Relaxed point defects in WLu2Hf2Si4 (Pnma)

Each is one defect in a periodic cell, named by the atoms that it adds and removes. Nearby atoms may have rearranged, and its site needn't be the most stable one. Unless it was free, the lattice is the bulk crystal's, which may come from another functional.

One Lu vacancy (Hf16Lu15Si32W8), relaxed in r2SCAN:
71
Lattice="-6.8009 0 7.0318 0 0 14.0637 0 13.4132 28.1274" pbc="T T T"
Lu -0.065 1.301 4.765
Hf -1.209 1.692 8.241
Hf -4.58 1.674 9.303
Si -2.223 0.613 10.408
W -2.388 3.356 10.498
Lu -0.083 5.42 11.796
Lu -3.454 1.3 12.819
Si -1.392 3.272 13.038
W -5.769 3.344 14.108
Si -5.717 0.576 14.304
Si -3.243 3.345 14.825
Hf -1.179 1.705 15.303
Hf -1.194 5.008 15.28
Hf -4.601 1.674 16.412
Hf -4.617 4.991 16.387
Si -6.677 3.289 16.892
Si -2.296 0.549 17.353
Si -2.329 6.124 17.354
W -2.379 3.35 17.537
Si -4.923 3.341 18.592
Lu -0.07 5.394 18.824
Lu -3.489 1.302 19.839
Lu -3.475 5.402 19.849
Si -1.457 3.347 20.123
Si -1.085 7.266 20.874
Si -5.802 0.651 21.206
W -5.764 3.376 21.162
Si -5.72 6.146 21.322
Si -3.239 3.363 21.854
Hf -1.16 4.998 22.327
Lu -3.334 8.01 22.331
Hf -4.58 5.019 23.39
Si -1.943 10.052 23.633
Si -6.629 3.357 23.85
Si -2.318 6.132 24.383
Si -4.48 7.278 24.832
Si -0.168 10.078 25.378
Si -4.855 3.342 25.576
Hf -2.217 8.399 25.826
Lu -3.463 5.382 26.883
Hf -5.626 8.391 26.908
Si -3.573 10.045 27.366
Si -1.081 7.286 27.91
W -1.037 10.056 28.083
Si -5.706 6.124 28.351
Si -5.35 10.059 29.096
Lu -3.302 12.1 29.337
Lu -3.334 8.006 29.369
Lu -6.732 8.007 30.399
Si -1.942 10.055 30.667
W -4.424 10.049 31.678
Si -4.394 12.771 31.833
Si -4.488 7.277 31.863
Si -0.155 10.052 32.398
Hf -2.22 8.397 32.864
Hf -2.183 11.706 32.866
Hf -5.625 8.413 33.934
Hf -5.613 11.763 33.924
Si -3.569 10.071 34.389
Si -1.068 12.834 34.942
W -1.031 10.058 35.115
Si -5.349 10.075 36.117
Lu -3.316 12.119 36.407
Lu -6.725 8.015 37.429
Lu -6.733 12.117 37.42
W -4.433 10.059 38.713
Si -4.473 12.857 38.884
Hf -2.253 11.701 39.89
Hf -5.615 11.717 40.961
Si -1.09 12.88 41.918
Lu -6.712 12.124 44.486

One Hf vacancy (Hf15Lu16Si32W8), relaxed in r2SCAN:
71
Lattice="-6.8009 0 7.0318 0 0 14.0637 0 13.4132 28.1274" pbc="T T T"
Lu -0.059 1.332 4.734
Si -5.716 0.554 7.256
Hf -1.173 1.723 8.276
Hf -4.574 1.697 9.319
Si -2.329 0.572 10.335
W -2.357 3.362 10.51
Lu -0.078 1.303 11.788
Lu -0.074 5.399 11.792
Lu -3.478 1.298 12.834
Si -1.442 3.347 13.105
W -5.745 3.363 14.096
Si -5.742 0.583 14.273
Si -3.221 3.342 14.846
Hf -1.176 1.683 15.292
Hf -1.178 5.013 15.286
Hf -4.576 5.033 16.339
Hf -4.588 1.677 16.361
Si -6.612 3.37 16.816
Si -2.32 0.545 17.357
Si -2.301 6.149 17.358
W -2.355 3.35 17.543
Si -4.842 3.359 18.541
Lu -0.039 5.419 18.817
Lu -3.455 5.403 19.847
Lu -3.466 1.32 19.858
Si -1.429 3.369 20.127
Si -1.027 7.236 20.839
W -5.753 3.355 21.145
Si -5.705 6.136 21.316
Si -3.214 3.374 21.867
Hf -1.14 5.042 22.308
Lu -3.359 7.996 22.362
Hf -4.575 5.025 23.401
Si -2.017 10.046 23.72
Si -6.62 3.359 23.838
Si -2.327 6.12 24.406
Si -4.582 7.283 24.905
Si -0.225 10.054 25.38
Si -4.833 3.356 25.583
Hf -2.266 8.38 25.848
Lu -3.46 5.393 26.903
W -5.651 8.408 26.879
Si -3.66 10.026 27.326
Si -1.11 7.266 27.904
W -1.086 10.03 28.07
Si -5.678 6.222 28.334
Si -5.378 10.021 29.021
Lu -3.374 7.997 29.326
Lu -3.371 12.062 29.349
Lu -6.752 8 30.416
Si -1.98 10.031 30.659
W -4.478 10.036 31.655
Si -4.475 7.297 31.865
Si -4.483 12.805 31.863
Si -0.147 9.987 32.373
Hf -2.217 8.42 32.895
Hf -2.206 11.677 32.873
Hf -5.676 8.394 33.926
Hf -5.682 11.709 33.926
Si -3.646 10.055 34.337
Si -1.14 13 34.881
Si -5.379 10.046 36.107
Lu -3.35 12.116 36.391
Lu -6.753 7.991 37.408
Lu -6.752 12.077 37.424
W -4.479 10.038 38.732
Si -4.534 12.841 38.92
Hf -2.279 11.704 39.911
Hf -5.745 11.671 40.973
Si -1.126 12.833 41.972
Lu -6.755 12.104 44.453

One W vacancy (Hf16Lu16Si32W7), relaxed in r2SCAN:
71
Lattice="-6.8009 0 7.0318 0 0 14.0637 0 13.4132 28.1274" pbc="T T T"
Lu -0.062 1.294 4.798
Si -5.676 0.422 7.305
Hf -1.139 1.695 8.266
Hf -4.608 1.721 9.318
Si -2.331 0.597 10.33
W -2.347 3.353 10.529
Lu -0.058 1.29 11.803
Lu -0.058 5.416 11.803
Lu -3.455 1.307 12.841
Si -1.484 3.353 13.112
W -5.747 3.353 14.123
Si -5.696 0.563 14.295
Si -3.204 3.353 14.846
Hf -1.09 1.724 15.288
Hf -1.09 4.982 15.288
Hf -4.561 1.688 16.35
Hf -4.561 5.018 16.35
Si -6.606 3.353 16.829
Si -2.292 0.577 17.347
Si -2.292 6.129 17.347
W -2.345 3.353 17.535
Si -4.813 3.353 18.479
Lu -0.062 5.412 18.862
Lu -3.468 1.303 19.857
Lu -3.468 5.404 19.857
Si -1.449 3.353 20.149
Si -1.09 7.28 20.884
Si -5.676 6.285 21.369
Si -3.176 3.353 21.919
Hf -1.139 5.011 22.33
Lu -3.343 8.014 22.343
Hf -4.608 4.986 23.382
Si -1.962 10.06 23.644
Si -6.644 3.353 23.98
Si -2.331 6.109 24.393
Si -4.494 7.26 24.84
Si -0.191 10.06 25.366
Si -4.836 3.353 25.621
Hf -2.225 8.39 25.834
Lu -3.455 5.4 26.904
Hf -5.626 8.398 26.908
Si -3.579 10.06 27.354
Si -1.068 7.295 27.921
W -1.051 10.06 28.085
Si -5.696 6.144 28.359
Si -5.356 10.06 29.093
Lu -3.327 8.011 29.366
Lu -3.327 12.109 29.366
Lu -6.726 8.012 30.406
Si -1.968 10.06 30.682
W -4.444 10.06 31.684
Si -4.477 7.284 31.86
Si -4.477 12.835 31.86
Si -0.179 10.06 32.423
Hf -2.224 8.398 32.871
Hf -2.224 11.722 32.871
Hf -5.631 8.42 33.922
Hf -5.631 11.699 33.922
Si -3.576 10.06 34.398
Si -1.09 12.84 34.948
W -1.044 10.06 35.116
Si -5.366 10.06 36.126
Lu -3.343 12.106 36.407
Lu -6.746 8.037 37.456
Lu -6.746 12.083 37.456
W -4.448 10.06 38.711
Si -4.494 12.86 38.904
Hf -2.225 11.729 39.898
Hf -5.626 11.721 40.972
Si -1.068 12.825 41.984
Lu -6.726 12.108 44.47

One Si vacancy (Hf16Lu16Si31W8), relaxed in r2SCAN:
71
Lattice="-6.8009 0 7.0318 0 0 14.0637 0 13.4132 28.1274" pbc="T T T"
Lu -0.052 1.284 4.718
Hf -1.172 1.683 8.237
Hf -4.631 1.644 9.159
Si -2.34 0.596 10.315
W -2.362 3.34 10.48
Lu -0.065 1.292 11.831
Lu -0.059 5.438 11.78
Lu -3.464 1.305 12.804
Si -1.419 3.359 13.08
W -5.744 3.339 14.099
Si -5.699 0.567 14.276
Si -3.181 3.321 14.839
Hf -1.05 1.645 15.202
Hf -1.173 5.028 15.284
Hf -4.562 5.001 16.344
Hf -4.588 1.697 16.367
Si -6.627 3.344 16.83
Si -2.312 0.604 17.333
Si -2.315 6.14 17.36
W -2.35 3.34 17.526
Si -4.846 3.367 18.57
Lu -0.059 5.388 18.813
Lu -3.476 1.314 19.873
Lu -3.453 5.425 19.863
Si -1.434 3.342 20.114
Si -1.091 7.27 20.878
W -5.744 3.493 21.125
Si -5.711 6.171 21.322
Si -3.223 3.366 21.851
Hf -1.164 5.004 22.323
Lu -3.334 8.021 22.337
Hf -4.572 5.026 23.383
Si -1.938 10.039 23.664
Si -6.62 3.345 23.813
Si -2.307 6.143 24.388
Si -4.479 7.279 24.836
Si -0.175 10.103 25.415
Si -4.838 3.321 25.522
Hf -2.219 8.4 25.846
Lu -3.473 5.374 26.879
Hf -5.634 8.394 26.908
Si -3.585 10.053 27.374
Si -1.075 7.301 27.924
W -1.061 10.049 28.101
Si -5.707 6.124 28.342
Si -5.37 10.057 29.097
Lu -3.343 8.007 29.372
Lu -3.377 12.109 29.387
Lu -6.734 8.013 30.413
Si -1.978 10.056 30.685
W -4.458 10.091 31.716
Si -4.497 7.272 31.873
Si -4.516 12.858 31.928
Si -0.19 10.055 32.417
Hf -2.242 8.408 32.877
Hf -2.228 11.739 32.862
Hf -5.629 8.426 33.945
Hf -5.656 11.776 34.05
Si -3.59 10.08 34.39
Si -1.057 12.834 34.932
W -1.044 10.057 35.119
Si -5.353 10.075 36.156
Lu -3.255 12.052 36.428
Lu -6.778 12.086 37.427
Lu -6.737 8.023 37.452
W -4.446 10.045 38.724
Si -4.526 12.847 38.841
Hf -2.268 11.721 39.885
Hf -5.62 11.715 40.951
Si -1.151 12.808 41.963
Lu -6.731 12.11 44.476
